Relaxed surfaces of Pt4Ga3Ge5 (P-43m)

Miller indices refer to the conventional cell with roughly a = 6.0 Å. A slab's termination, or an adsorbate's site, needn't be the most stable one. Unless it was free, the lattice is the bulk crystal's, which may come from another functional.

A (111) slab (9 Ga, 15 Ge and 12 Pt atoms), relaxed in r2SCAN with the first 12 atoms held:
36
Lattice="8.4504 0 0 4.2252 7.3182 0 0 0 22.8446" pbc="T T F"
Ge 2.113 1.22 10.56
Ge 6.338 1.22 10.56
Ge 4.225 4.879 10.56
Ge 8.45 4.879 10.56
Pt 4.225 2.439 11.428
Pt 8.45 2.445 11.42
Pt 6.342 6.096 11.42
Pt 10.558 6.096 11.42
Ge 0 0 12.285
Ga 4.225 0 12.285
Ga 2.113 3.659 12.285
Ga 6.338 3.659 12.285
Ge 6.353 3.668 7.172
Ge 10.548 3.668 7.172
Ge 8.45 7.301 7.172
Ge 0 0 7.253
Pt 2.122 1.225 7.98
Pt 6.328 1.225 7.98
Pt 4.225 4.868 7.98
Pt 8.45 4.879 8.016
Ge 4.225 2.439 8.8
Ga 8.45 2.433 8.807
Ga 6.332 6.102 8.807
Ga 10.568 6.102 8.807
Ge 4.225 2.439 14.017
Ge 8.45 2.473 14.045
Ge 6.367 6.082 14.045
Ge 10.534 6.082 14.045
Pt 0 0 14.827
Pt 6.359 3.672 14.858
Pt 10.541 3.672 14.858
Pt 8.45 7.293 14.858
Ga 2.113 1.22 15.624
Ga 6.337 1.22 15.624
Ga 4.225 4.878 15.624
Ge 8.45 4.879 15.788

A (221) slab (18 Ga, 30 Ge and 24 Pt atoms), relaxed in r2SCAN with the first 28 atoms held:
72
Lattice="8.4504 0 0 4.2252 12.6756 0 0 0 26.1706" pbc="T T F"
Ge 4.225 4.225 11.094
Ga 8.45 4.225 11.094
Ge 6.338 10.563 11.094
Ge 10.563 10.563 11.094
Pt 4.225 11.976 11.588
Pt 8.45 11.973 11.597
Ga 2.113 0.704 12.089
Ga 6.338 0.704 12.089
Ge 4.225 7.042 12.089
Ge 8.45 7.042 12.089
Pt 6.342 8.447 12.586
Pt 10.558 8.447 12.586
Ge 2.113 3.521 13.085
Ge 6.338 3.521 13.085
Ge 4.225 9.859 13.085
Ga 8.45 9.859 13.085
Pt 4.225 4.931 13.589
Pt 8.45 4.934 13.58
Ge 0 0 14.081
Ge 4.225 0 14.081
Ga 2.113 6.338 14.081
Ga 6.338 6.338 14.081
Pt 2.117 1.405 14.578
Pt 6.333 1.405 14.578
Ga 4.225 2.817 15.077
Ge 8.45 2.817 15.077
Ge 6.338 9.155 15.077
Ge 10.563 9.155 15.077
Ge 6.32 11.981 7.218
Ge 10.584 11.98 7.22
Pt 4.226 0.635 7.778
Pt 8.453 0.671 7.794
Ga 2.127 2.094 8.134
Ga 6.326 2.089 8.138
Ge 8.451 8.409 8.191
Ge 4.226 8.455 8.272
Pt 6.352 9.829 8.625
Pt 10.55 9.826 8.626
Ge 2.096 4.922 9.02
Ge 6.352 4.923 9.023
Ga 4.226 11.199 9.114
Ge 8.452 11.191 9.104
Pt 4.226 6.277 9.588
Pt 8.45 6.279 9.584
Ge 4.223 1.439 10.137
Ga 6.344 7.704 10.087
Ga 10.558 7.702 10.089
Ge 8.45 1.453 10.162
Pt 2.119 2.852 10.637
Pt 6.332 2.852 10.636
Pt 8.45 10.539 15.528
Pt 4.225 10.552 15.505
Ga 6.339 11.895 15.967
Ga 10.563 11.894 15.968
Ge 4.222 5.685 16.104
Ge 8.448 5.69 16.102
Pt 6.345 7.121 16.603
Pt 10.552 7.121 16.603
Ge 2.143 2.048 17.113
Ge 6.302 2.048 17.112
Ga 4.226 8.492 17.204
Ge 8.45 8.515 17.245
Pt 4.223 3.474 17.532
Pt 8.449 3.457 17.514
Ga 2.105 4.895 17.884
Ga 6.344 4.894 17.88
Ge 4.221 11.087 18.101
Ge 8.447 11.051 18.158
Pt 6.365 12.504 18.347
Pt 10.53 12.505 18.348
Ga 8.449 1.194 18.746
Ge 4.223 1.269 18.929

A (110) slab (9 Ga, 15 Ge and 12 Pt atoms), relaxed in r2SCAN with the first 12 atoms held:
36
Lattice="5.9753 0 0 0 8.4504 0 0 0 24.7875" pbc="T T F"
Ge 0 0 11.335
Ge 2.988 0 11.335
Pt 4.478 2.117 11.335
Ga 0 4.225 11.335
Ge 2.988 4.225 11.335
Pt 4.478 6.333 11.335
Ge 0 2.113 13.448
Ga 2.988 2.113 13.448
Pt 1.497 4.225 13.443
Ge 0 6.338 13.448
Ga 2.988 6.338 13.448
Pt 1.497 0 13.452
Ge 0.035 4.225 7.031
Ge 2.896 4.225 6.987
Ge 2.981 0 7.052
Ga 5.856 0 7.216
Pt 4.444 2.145 7.223
Pt 4.444 6.305 7.223
Pt 1.492 0 9.225
Ga 2.944 2.112 9.215
Ge 5.97 2.16 9.197
Pt 1.498 4.225 9.24
Ga 2.944 6.339 9.215
Ge 5.97 6.29 9.197
Ge 3.014 0 15.55
Ga 5.94 0 15.558
Pt 4.502 2.117 15.563
Ge 2.99 4.225 15.571
Ge 5.936 4.225 15.569
Pt 4.502 6.334 15.563
Pt 1.465 0 17.543
Ga 2.922 2.122 17.616
Pt 1.432 4.225 17.553
Ga 2.922 6.328 17.616
Ge 5.954 2.091 17.806
Ge 5.954 6.359 17.806
